Relaxed surfaces of CaCu2O4 (I41/a)

Miller indices refer to the conventional cell with roughly a = 5.7 Å, c = 9.4 Å. A slab's termination, or an adsorbate's site, needn't be the most stable one. Unless it was free, the lattice is the bulk crystal's, which may come from another functional.

A (110) slab (8 Ca, 16 Cu and 32 O atoms), relaxed in r2SCAN:
56
Lattice="8.068 0 0 0 9.3924 0 0 0 23.088" pbc="T T F"
Ca 0.704 8.26 7.746
O 3.418 1.581 7.818
O 7.74 6.292 7.869
O 2.103 4.105 7.968
O 6.7 8.743 8.06
Cu 4.087 0.102 8.524
Cu 1.893 2.357 8.482
Cu 6.112 7.057 8.476
Cu 0.189 4.726 8.606
O 4.454 7.741 8.912
O 1.277 0.705 8.976
O 5.473 5.408 8.979
O 0.372 3.048 9.2
Ca 3.138 5.708 9.509
Ca 6.978 1.18 9.564
O 1.574 7.715 9.819
O 5.566 3.05 9.978
O 4.685 0.708 10.111
O 0.715 5.411 10.278
Cu 6.074 4.709 10.549
Cu 2.007 9.374 10.503
Cu 3.999 2.35 10.562
Cu 0.026 7.051 10.596
O 7.408 8.709 10.969
O 3.323 3.96 11.063
O 2.445 1.612 11.223
O 6.536 6.35 11.23
Ca 5.059 8.167 11.47
Ca 0.992 3.471 11.618
O 7.583 1.654 11.858
O 3.606 6.309 11.865
O 2.728 8.657 12.025
O 6.711 4.013 12.119
Cu 8.045 0.013 12.539
Cu 6.025 2.355 12.492
Cu 2.052 7.046 12.526
Cu 4.044 4.677 12.585
O 5.336 0.715 12.81
O 1.366 5.405 12.977
O 0.485 7.746 13.11
O 4.477 3.019 13.269
Ca 7.141 5.876 13.524
Ca 2.913 1.012 13.579
O 5.679 7.744 13.888
O 0.578 0.712 14.109
O 4.774 5.402 14.112
O 1.597 3.045 14.176
Cu 5.862 0.029 14.482
Cu 8.007 2.361 14.612
Cu 1.964 4.798 14.563
Cu 4.158 7.053 14.606
O 7.418 4.047 15.028
O 3.948 8.801 15.12
O 6.379 1.595 15.219
Ca 5.347 3.564 15.342
O 2.633 6.277 15.27

A (110) slab with OH added as an adsorbate (8 Ca, 16 Cu, 1 H and 33 O atoms, net moment 1 μB), relaxed in r2SCAN with the first 33 atoms held:
58
Lattice="8.068 0 0 0 9.3924 0 0 0 23.088" pbc="T T F"
Ca 0.704 8.26 6.496
O 3.418 1.581 6.568
O 7.74 6.292 6.619
O 2.103 4.105 6.718
O 6.7 8.743 6.81
Cu 1.893 2.357 7.232
Cu 6.112 7.057 7.226
Cu 4.087 0.102 7.274
Cu 0.189 4.726 7.356
O 1.277 0.705 7.726
O 5.473 5.408 7.729
O 4.454 7.741 7.662
O 0.372 3.048 7.95
Ca 6.978 1.18 8.314
Ca 3.138 5.708 8.259
O 1.574 7.715 8.569
O 5.566 3.05 8.728
O 4.685 0.708 8.861
O 0.715 5.411 9.028
Cu 3.999 2.35 9.312
Cu 6.074 4.709 9.299
Cu 0.026 7.051 9.346
Cu 2.007 9.374 9.253
O 7.408 8.709 9.719
O 3.323 3.96 9.813
O 2.445 1.612 9.973
O 6.536 6.35 9.98
Ca 5.059 8.167 10.22
Ca 0.992 3.471 10.368
O 7.583 1.654 10.608
O 3.606 6.309 10.615
O 2.728 8.657 10.775
O 6.711 4.013 10.869
Cu 6.028 2.377 11.262
Cu 4.065 4.702 11.318
Cu 2.058 7.034 11.316
Cu 7.942 9.369 11.306
O 5.298 0.748 11.555
O 1.4 5.358 11.79
O 0.488 7.745 11.883
O 4.487 3.064 12.029
Ca 3.035 1.114 12.27
Ca 7.221 5.843 12.318
O 5.921 7.786 12.664
O 1.394 2.935 12.832
O 4.871 5.477 12.774
O 7.907 0.556 13.047
Cu 5.99 0.099 13.321
Cu 2.085 4.706 13.327
Cu 4.313 7.129 13.256
Cu 7.789 2.403 13.459
O 2.69 6.449 13.72
O 4.215 8.962 13.748
O 7.346 4.084 13.888
O 6.17 1.737 14.125
Ca 5.139 3.724 14.222
O 2.919 3.954 14.789
H 2.284 3.308 15.115

A (110) slab (8 Ca, 16 Cu and 32 O atoms), relaxed in HSE06+D4 with the first 33 atoms held:
56
Lattice="8.068 0 0 0 9.3924 0 0 0 23.088" pbc="T T F"
Ca 0.704 8.26 6.496
O 3.418 1.581 6.568
O 7.74 6.292 6.619
O 2.103 4.105 6.718
O 6.7 8.743 6.81
Cu 1.893 2.357 7.232
Cu 6.112 7.057 7.226
Cu 4.087 0.102 7.274
Cu 0.189 4.726 7.356
O 1.277 0.705 7.726
O 5.473 5.408 7.729
O 4.454 7.741 7.662
O 0.372 3.048 7.95
Ca 6.978 1.18 8.314
Ca 3.138 5.708 8.259
O 1.574 7.715 8.569
O 5.566 3.05 8.728
O 4.685 0.708 8.861
O 0.715 5.411 9.028
Cu 3.999 2.35 9.312
Cu 6.074 4.709 9.299
Cu 0.026 7.051 9.346
Cu 2.007 9.374 9.253
O 7.408 8.709 9.719
O 3.323 3.96 9.813
O 2.445 1.612 9.973
O 6.536 6.35 9.98
Ca 5.059 8.167 10.22
Ca 0.992 3.471 10.368
O 7.583 1.654 10.608
O 3.606 6.309 10.615
O 2.728 8.657 10.775
O 6.711 4.013 10.869
Cu 6.038 2.355 11.23
Cu 8.051 0.015 11.272
Cu 4.05 4.679 11.317
Cu 2.062 7.053 11.27
O 5.364 0.714 11.536
O 1.385 5.414 11.736
O 0.488 7.743 11.813
O 4.491 3.026 11.979
Ca 7.136 5.881 12.247
Ca 2.916 1.013 12.317
O 5.667 7.756 12.625
O 0.615 0.726 12.813
O 4.764 5.4 12.839
O 1.611 3.067 12.908
Cu 5.856 0.029 13.208
Cu 8.037 2.362 13.334
Cu 1.949 4.814 13.306
Cu 4.16 7.067 13.332
O 7.448 4.04 13.75
O 6.387 1.607 13.899
O 3.946 8.792 13.851
Ca 5.381 3.567 14.037
O 2.592 6.299 13.968
